Relaxed structures: Pm-3m FeNi3(100) on Fm-3m KI(100)

2 cells of FeNi3(100) on 1 of KI(100), with [01-1] along [011]; the film is strained by +0.1% and +0.1% in the plane and −0.1% along its normal. The learned potential PET-MAD placed the film on the substrate, for up to three pairs of terminations. DFT then relaxed up to 6 Å on each side of the interface, with the rest of the substrate held and the rest of the film rigid, and the same atoms of each slab alone.

The interface (8 Fe, 6 I, 6 K and 24 Ni atoms), relaxed in r2SCAN+rVV10:
44
Lattice="4.9589 0 0 0 4.9589 0 0 0 46.08" pbc="T T F"
I 0.001 0.001 6.868
K 2.482 2.482 6.903
K 0.012 0.009 10.375
I 2.476 2.48 10.391
I 0 0 13.888
K 2.479 2.479 13.888
K 0 0 17.395
I 2.479 2.479 17.395
I 0.031 4.919 20.847
K 2.515 2.44 20.928
K 0.277 4.934 24.258
I 2.749 2.453 24.553
Ni 1.551 1.245 27.01
Ni 4.008 1.244 27.016
Ni 1.551 3.701 27.014
Ni 4.007 3.701 27.019
Fe 0.301 4.954 28.62
Ni 0.3 2.473 28.718
Fe 2.778 2.472 28.7
Ni 2.778 4.952 28.718
Ni 1.536 1.231 30.456
Ni 4.021 1.231 30.456
Ni 1.536 3.715 30.456
Ni 4.021 3.716 30.456
Ni 0.299 2.473 32.201
Fe 2.779 2.473 32.201
Fe 0.299 4.952 32.201
Ni 2.779 4.952 32.201
Ni 1.539 1.233 33.952
Ni 4.018 1.233 33.952
Ni 1.539 3.713 33.952
Ni 4.018 3.713 33.952
Ni 0.299 2.473 35.703
Fe 2.779 2.473 35.703
Fe 0.299 4.952 35.703
Ni 2.779 4.952 35.703
Ni 1.539 1.233 37.455
Ni 4.018 1.233 37.455
Ni 1.539 3.713 37.455
Ni 4.018 3.713 37.455
Ni 0.299 2.473 39.206
Fe 2.779 2.473 39.206
Fe 0.299 4.952 39.206
Ni 2.779 4.952 39.206

The strained slab of Pm-3m FeNi3(100) alone (8 Fe and 24 Ni atoms), relaxed in r2SCAN+rVV10:
32
Lattice="4.9589 0 0 0 4.9589 0 0 0 25.6" pbc="T T F"
Ni 1.537 1.23 6.731
Ni 4.017 1.23 6.731
Ni 1.537 3.71 6.731
Ni 4.017 3.71 6.731
Ni 0.298 2.47 8.424
Fe 2.777 2.47 8.381
Fe 0.298 4.95 8.381
Ni 2.777 4.95 8.424
Ni 1.537 1.231 10.175
Ni 4.017 1.231 10.175
Ni 1.537 3.71 10.175
Ni 4.017 3.71 10.175
Ni 0.298 2.47 11.924
Fe 2.777 2.47 11.924
Fe 0.298 4.95 11.924
Ni 2.777 4.95 11.924
Ni 1.537 1.231 13.676
Ni 4.017 1.231 13.676
Ni 1.537 3.71 13.676
Ni 4.017 3.71 13.676
Ni 0.298 2.47 15.427
Fe 2.777 2.47 15.427
Fe 0.298 4.95 15.427
Ni 2.777 4.95 15.427
Ni 1.537 1.231 17.178
Ni 4.017 1.231 17.178
Ni 1.537 3.71 17.178
Ni 4.017 3.71 17.178
Ni 0.298 2.47 18.93
Fe 2.777 2.47 18.93
Fe 0.298 4.95 18.93
Ni 2.777 4.95 18.93

The interface (8 Fe, 6 I, 6 K and 24 Ni atoms), relaxed in r2SCAN+rVV10:
44
Lattice="4.9589 0 0 0 4.9589 0 0 0 46.08" pbc="T T F"
I 0.001 0.001 6.673
K 2.482 2.482 6.707
K 0.012 0.009 10.179
I 2.476 2.48 10.195
I 0 0 13.692
K 2.479 2.479 13.692
K 0 0 17.199
I 2.479 2.479 17.199
K 2.483 2.456 20.664
I 0.003 4.936 20.67
I 2.482 2.434 24.121
K 0.004 4.916 24.132
Fe 2.466 2.406 26.976
Ni 4.946 2.403 27.238
Ni 2.466 4.885 27.238
Fe 4.945 4.882 27.279
Ni 1.245 1.183 28.911
Ni 3.687 1.183 28.911
Ni 1.245 3.625 28.911
Ni 3.687 3.625 28.911
Fe 4.946 4.883 30.639
Fe 2.466 2.404 30.678
Ni 4.945 2.404 30.674
Ni 2.466 4.883 30.674
Ni 1.226 1.164 32.418
Ni 3.706 1.164 32.418
Ni 1.226 3.643 32.418
Ni 3.706 3.643 32.418
Fe 2.466 2.404 34.169
Ni 4.945 2.404 34.169
Ni 2.466 4.883 34.169
Fe 4.945 4.883 34.169
Ni 1.226 1.164 35.921
Ni 3.706 1.164 35.921
Ni 1.226 3.643 35.921
Ni 3.706 3.643 35.921
Fe 2.466 2.404 37.672
Ni 4.945 2.404 37.672
Ni 2.466 4.883 37.672
Fe 4.945 4.883 37.672
Ni 1.226 1.164 39.423
Ni 3.706 1.164 39.423
Ni 1.226 3.643 39.423
Ni 3.706 3.643 39.423

The strained slab of Pm-3m FeNi3(100) alone (8 Fe and 24 Ni atoms), relaxed in r2SCAN+rVV10:
32
Lattice="4.9589 0 0 0 4.9589 0 0 0 25.6" pbc="T T F"
Fe 2.466 2.403 6.632
Fe 4.946 4.882 6.632
Ni 4.946 2.403 6.749
Ni 2.466 4.882 6.749
Ni 1.227 1.163 8.414
Ni 3.706 1.163 8.414
Ni 1.227 3.643 8.414
Ni 3.706 3.643 8.414
Fe 2.466 2.403 10.162
Ni 4.946 2.403 10.177
Ni 2.466 4.882 10.177
Fe 4.946 4.882 10.162
Ni 1.227 1.163 11.924
Ni 3.706 1.163 11.924
Ni 1.227 3.643 11.924
Ni 3.706 3.643 11.924
Fe 2.466 2.403 13.676
Ni 4.946 2.403 13.676
Ni 2.466 4.882 13.676
Fe 4.946 4.882 13.676
Ni 1.227 1.163 15.427
Ni 3.706 1.163 15.427
Ni 1.227 3.643 15.427
Ni 3.706 3.643 15.427
Fe 2.466 2.403 17.178
Ni 4.946 2.403 17.178
Ni 2.466 4.882 17.178
Fe 4.946 4.882 17.178
Ni 1.227 1.163 18.93
Ni 3.706 1.163 18.93
Ni 1.227 3.643 18.93
Ni 3.706 3.643 18.93
